Relaxed structures: Fm-3m Al(111) on P2/c MgWO4(010)

10 cells of Al(111) on 3 of MgWO4(010), with [1-21] along [001]; the film is strained by +0.8% and −0.7% in the plane and +0.1% along its normal. The learned potential PET-MAD placed the film on the substrate, for up to three pairs of terminations. DFT then relaxed up to 6 Å on each side of the interface, with the rest of the substrate held and the rest of the film rigid, and the same atoms of each slab alone.

The interface (Al60Mg24O96W24), relaxed in r2SCAN+rVV10:
204
Lattice="0.0375 4.9075 0 -13.974 0 0 0 0 50.4" pbc="T T F"
O -10.507 2.796 7.622
O -5.849 2.796 7.622
O -1.191 2.796 7.622
O -12.739 4.578 7.618
O -8.081 4.578 7.618
O -3.423 4.578 7.618
Mg -9.313 1.234 8.167
Mg -4.655 1.234 8.167
Mg 0.003 1.234 8.167
W -11.625 3.686 8.68
W -6.967 3.686 8.68
W -2.309 3.686 8.68
O -10.621 0.274 9.2
O -5.963 0.274 9.2
O -1.305 0.274 9.2
O -12.662 2.193 9.202
O -8.004 2.193 9.202
O -3.346 2.193 9.202
O -10.602 2.739 10.384
O -5.944 2.739 10.384
O -1.286 2.739 10.384
O -12.637 4.63 10.38
O -7.979 4.63 10.38
O -3.321 4.63 10.38
W -11.635 1.23 10.851
W -6.977 1.23 10.851
W -2.319 1.23 10.851
Mg -9.288 3.682 11.643
Mg -4.63 3.682 11.643
Mg 0.028 3.682 11.643
O -10.448 0.475 11.954
O -5.79 0.475 11.954
O -1.132 0.475 11.954
O -12.828 1.978 11.952
O -8.17 1.978 11.952
O -3.512 1.978 11.952
O -10.42 2.936 13.313
O -5.762 2.936 13.313
O -1.104 2.936 13.313
O -12.813 4.426 13.313
O -8.155 4.426 13.313
O -3.497 4.426 13.313
Mg -9.307 1.227 13.59
Mg -4.649 1.227 13.59
Mg 0.009 1.227 13.59
W -11.617 3.681 14.422
W -6.959 3.681 14.422
W -2.301 3.681 14.422
O -10.629 0.318 14.849
O -5.971 0.318 14.849
O -1.313 0.318 14.849
O -12.642 2.136 14.849
O -7.984 2.136 14.849
O -3.326 2.136 14.849
O -10.61 2.771 16.06
O -5.952 2.771 16.06
O -1.294 2.771 16.06
O -12.624 4.59 16.06
O -7.966 4.59 16.06
O -3.308 4.59 16.06
W -11.636 1.227 16.487
W -6.978 1.227 16.487
W -2.32 1.227 16.487
Mg -9.288 3.681 17.319
Mg -4.63 3.681 17.319
Mg 0.028 3.681 17.319
O -10.439 0.482 17.596
O -5.781 0.482 17.596
O -1.123 0.482 17.596
O -12.832 1.972 17.596
O -8.174 1.972 17.596
O -3.516 1.972 17.596
O -10.42 2.936 18.964
O -5.762 2.936 18.964
O -1.104 2.936 18.964
O -12.813 4.426 18.964
O -8.155 4.426 18.964
O -3.497 4.426 18.964
Mg -9.307 1.227 19.241
Mg -4.649 1.227 19.241
Mg 0.009 1.227 19.241
W -11.617 3.681 20.073
W -6.959 3.681 20.073
W -2.301 3.681 20.073
O -10.629 0.318 20.5
O -5.971 0.318 20.5
O -1.313 0.318 20.5
O -12.642 2.136 20.5
O -7.984 2.136 20.5
O -3.326 2.136 20.5
O -10.61 2.771 21.711
O -5.952 2.771 21.711
O -1.294 2.771 21.711
O -12.624 4.59 21.711
O -7.966 4.59 21.711
O -3.308 4.59 21.711
W -11.636 1.227 22.138
W -6.978 1.227 22.138
W -2.32 1.227 22.138
Mg -9.288 3.681 22.97
Mg -4.63 3.681 22.97
Mg 0.028 3.681 22.97
O -10.439 0.482 23.247
O -5.781 0.482 23.247
O -1.123 0.482 23.247
O -12.832 1.972 23.247
O -8.174 1.972 23.247
O -3.516 1.972 23.247
O -10.407 2.949 24.621
O -5.771 2.921 24.643
O -1.141 2.911 24.582
O -12.811 4.438 24.587
O -8.124 4.431 24.618
O -3.507 4.417 24.64
Mg -9.281 1.237 24.893
Mg -4.654 1.217 24.914
Mg 0 1.228 24.898
W -2.312 3.634 25.723
W -11.605 3.725 25.695
W -6.959 3.681 25.75
O -10.642 0.362 26.133
O -1.29 0.238 26.18
O -5.946 0.283 26.225
O -3.343 2.118 26.221
O -12.66 2.204 26.158
O -7.992 2.159 26.218
O -1.231 2.679 27.284
O -12.656 4.673 27.306
O -5.888 2.708 27.423
O -10.623 2.82 27.372
O -8.005 4.616 27.353
O -3.322 4.585 27.426
W -6.971 1.217 27.806
W -2.268 1.171 27.789
W -11.655 1.28 27.777
Mg -13.941 3.682 28.343
Mg -9.285 3.691 28.526
Mg -4.586 3.626 28.616
O -10.515 0.442 28.833
O -1.179 0.28 29.048
O -12.807 2.083 28.989
O -6.052 0.246 29.124
O -8.02 2.126 29.081
O -3.113 2.139 29.149
Al -13.37 2.29 30.918
Al -2.441 2.394 30.949
Al -0.944 4.803 30.92
Al -7.927 2.35 30.955
Al -6.43 4.825 30.961
Al -10.65 2.357 31.441
Al -12.113 4.733 31.392
Al -9.219 4.786 31.412
Al -5.203 2.412 31.464
Al -3.696 4.821 31.468
Al -0.925 1.487 33.399
Al -12.14 1.51 33.629
Al -6.542 1.47 33.595
Al -3.683 1.55 33.645
Al -13.514 3.923 33.581
Al -7.853 3.917 33.586
Al -2.256 3.937 33.587
Al -9.284 1.515 33.654
Al -10.675 3.972 33.676
Al -5.098 3.988 33.671
Al -13.504 0.687 35.912
Al -10.709 0.687 35.912
Al -7.915 0.687 35.912
Al -5.12 0.687 35.912
Al -2.325 0.687 35.912
Al -12.088 3.141 35.912
Al -9.293 3.141 35.912
Al -6.498 3.141 35.912
Al -3.704 3.141 35.912
Al -0.909 3.141 35.912
Al -13.492 2.323 38.211
Al -10.697 2.323 38.211
Al -7.902 2.323 38.211
Al -5.107 2.323 38.211
Al -2.313 2.323 38.211
Al -12.076 4.777 38.211
Al -9.281 4.777 38.211
Al -6.486 4.777 38.211
Al -3.691 4.777 38.211
Al -0.896 4.777 38.211
Al -12.094 1.493 40.507
Al -9.299 1.493 40.507
Al -6.504 1.493 40.507
Al -3.709 1.493 40.507
Al -0.915 1.493 40.507
Al -13.473 3.946 40.507
Al -10.678 3.946 40.507
Al -7.883 3.946 40.507
Al -5.088 3.946 40.507
Al -2.293 3.946 40.507
Al -13.498 0.664 42.825
Al -10.703 0.664 42.825
Al -7.908 0.664 42.825
Al -5.113 0.664 42.825
Al -2.318 0.664 42.825
Al -12.081 3.117 42.825
Al -9.287 3.117 42.825
Al -6.492 3.117 42.825
Al -3.697 3.117 42.825
Al -0.902 3.117 42.825

The strained slab of Fm-3m Al(111) alone (Al60), relaxed in r2SCAN+rVV10:
60
Lattice="0.0375 4.9075 0 -13.974 0 0 0 0 25.6" pbc="T T F"
Al -13.51 2.314 7.028
Al -10.715 2.314 7.028
Al -7.92 2.314 7.028
Al -5.125 2.314 7.028
Al -2.331 2.314 7.028
Al -12.094 4.768 7.028
Al -9.299 4.768 7.028
Al -6.504 4.768 7.028
Al -3.709 4.768 7.028
Al -0.915 4.768 7.028
Al -12.116 1.492 9.364
Al -9.321 1.492 9.364
Al -6.526 1.492 9.364
Al -3.731 1.492 9.364
Al -0.937 1.492 9.364
Al -13.495 3.945 9.364
Al -10.7 3.945 9.364
Al -7.905 3.945 9.364
Al -5.11 3.945 9.364
Al -2.315 3.945 9.364
Al -13.52 0.669 11.651
Al -10.725 0.669 11.651
Al -7.93 0.669 11.651
Al -5.135 0.669 11.651
Al -2.34 0.669 11.651
Al -12.103 3.123 11.651
Al -9.309 3.123 11.651
Al -6.514 3.123 11.651
Al -3.719 3.123 11.651
Al -0.924 3.123 11.651
Al -13.507 2.305 13.95
Al -10.712 2.305 13.95
Al -7.918 2.305 13.95
Al -5.123 2.305 13.95
Al -2.328 2.305 13.95
Al -12.091 4.758 13.95
Al -9.296 4.758 13.95
Al -6.501 4.758 13.95
Al -3.707 4.758 13.95
Al -0.912 4.758 13.95
Al -12.109 1.474 16.245
Al -9.314 1.474 16.245
Al -6.52 1.474 16.245
Al -3.725 1.474 16.245
Al -0.93 1.474 16.245
Al -13.488 3.928 16.245
Al -10.693 3.928 16.245
Al -7.898 3.928 16.245
Al -5.103 3.928 16.245
Al -2.309 3.928 16.245
Al -13.513 0.645 18.563
Al -10.718 0.645 18.563
Al -7.923 0.645 18.563
Al -5.128 0.645 18.563
Al -2.334 0.645 18.563
Al -12.097 3.099 18.563
Al -9.302 3.099 18.563
Al -6.507 3.099 18.563
Al -3.712 3.099 18.563
Al -0.918 3.099 18.563
